Relaxed crystal structures

Hg3O(AsO4) (P21/c), relaxed in r2SCAN:
{"group": "P2_1/c", "cell": {"a": 7.06, "b": 9.103, "c": 10.537, "beta": 122.09}, "sites": [["Hg", "4e", 0.0415, 0.131, 0.0524], ["Hg", "4e", 0.2292, 0.0089, 0.4867], ["Hg", "4e", 0.3422, 0.1383, 0.845], ["As", "4e", 0.2985, 0.7405, 0.2907], ["O", "4e", 0.0469, 0.6781, 0.2468], ["O", "4e", 0.1432, 0.1372, 0.6157], ["O", "4e", 0.33, 0.7313, 0.1433], ["O", "4e", 0.3455, 0.5824, 0.8553], ["O", "4e", 0.4893, 0.1315, 0.0749]]}

Sr3TiO5 (P4/mmm), relaxed in r2SCAN:
{"group": "P4/mmm", "cell": {"a": 3.843, "c": 8.887}, "sites": [["Ti", "1a", 0, 0, 0], ["Sr", "2h", 0.5, 0.5, 0.2108], ["Sr", "1b", 0, 0, 0.5], ["O", "2f", 0, 0.5, 0], ["O", "2g", 0, 0, 0.2246], ["O", "1d", 0.5, 0.5, 0.5]]}

Sr3SiO5 (P4/ncc), relaxed in r2SCAN:
{"group": "P4/ncc", "origin": 1, "cell": {"a": 6.957, "c": 10.788}, "sites": [["Sr", "8f", 0.1887, 0.1887, 0.25], ["Sr", "4c", 0, 0.5, 0.0088], ["Si", "4b", 0, 0, 0], ["O", "4c", 0, 0.5, 0.2798], ["O", "16g", 0.159, 0.0978, 0.9079]]}

Ba3HfO5 (P4/mmm), relaxed in r2SCAN:
{"group": "P4/mmm", "cell": {"a": 4.129, "c": 9.477}, "sites": [["Hf", "1a", 0, 0, 0], ["Ba", "2h", 0.5, 0.5, 0.2134], ["Ba", "1b", 0, 0, 0.5], ["O", "2f", 0, 0.5, 0], ["O", "2g", 0, 0, 0.2227], ["O", "1d", 0.5, 0.5, 0.5]]}

RbB3O5 (P212121), relaxed in r2SCAN:
{"group": "P2_12_12_1", "cell": {"a": 5.379, "b": 8.211, "c": 10.185}, "sites": [["Rb", "4a", 0.5042, 0.705, 0.1328], ["B", "4a", 0.7047, 0.1139, 0.036], ["B", "4a", 0.9063, 0.3449, 0.1484], ["B", "4a", 0.0401, 0.0582, 0.1859], ["O", "4a", 0.6982, 0.2711, 0.077], ["O", "4a", 0.8601, 0.0008, 0.0991], ["O", "4a", 0.0623, 0.2192, 0.21], ["O", "4a", 0.0592, 0.4479, 0.0606], ["O", "4a", 0.805, 0.4513, 0.2513]]}

Ra3SiO5 (I4/mcm), relaxed in r2SCAN:
{"group": "I4/mcm", "cell": {"a": 7.53, "c": 11.492}, "sites": [["Ra", "4a", 0, 0, 0.25], ["Ra", "8h", 0.1834, 0.6834, 0], ["Si", "4b", 0, 0.5, 0.25], ["O", "4c", 0, 0, 0], ["O", "16l", 0.1241, 0.6241, 0.3353]]}

AgB3O5 (Pna21), relaxed in r2SCAN:
{"group": "Pna2_1", "cell": {"a": 9.123, "b": 7.916, "c": 5.11}, "sites": [["Ag", "4a", 0.5529, 0.5542, 0.83], ["B", "4a", 0.0145, 0.3564, 0.6922], ["B", "4a", 0.1803, 0.5738, -0.1322], ["B", "4a", 0.1774, 0.2804, 0.0483], ["O", "4a", 0.0782, 0.5093, 0.6735], ["O", "4a", 0.0705, 0.2361, 0.865], ["O", "4a", 0.243, 0.4342, 0.0303], ["O", "4a", 0.1025, 0.6923, 0.0443], ["O", "4a", 0.3003, 0.663, 0.7389]]}

Ba3O(CO4) (I4/mcm), relaxed in r2SCAN:
{"group": "I4/mcm", "cell": {"a": 7.26, "c": 10.524}, "sites": [["Ba", "4a", 0, 0, 0.25], ["Ba", "8h", 0.1814, 0.6814, 0], ["C", "4b", 0, 0.5, 0.25], ["O", "4c", 0, 0, 0], ["O", "16l", 0.1122, 0.6122, 0.3282]]}

Cd3SiO5 (P4/nmm), relaxed in r2SCAN:
{"group": "P4/nmm", "origin": 1, "cell": {"a": 6.826, "c": 4.997}, "sites": [["Cd", "4e", 0.25, 0.25, 0.5], ["Cd", "2c", 0, 0.5, 0.0351], ["Si", "2a", 0, 0, 0], ["O", "2c", 0, 0.5, 0.6063], ["O", "8i", 0, 0.1893, 0.1992]]}
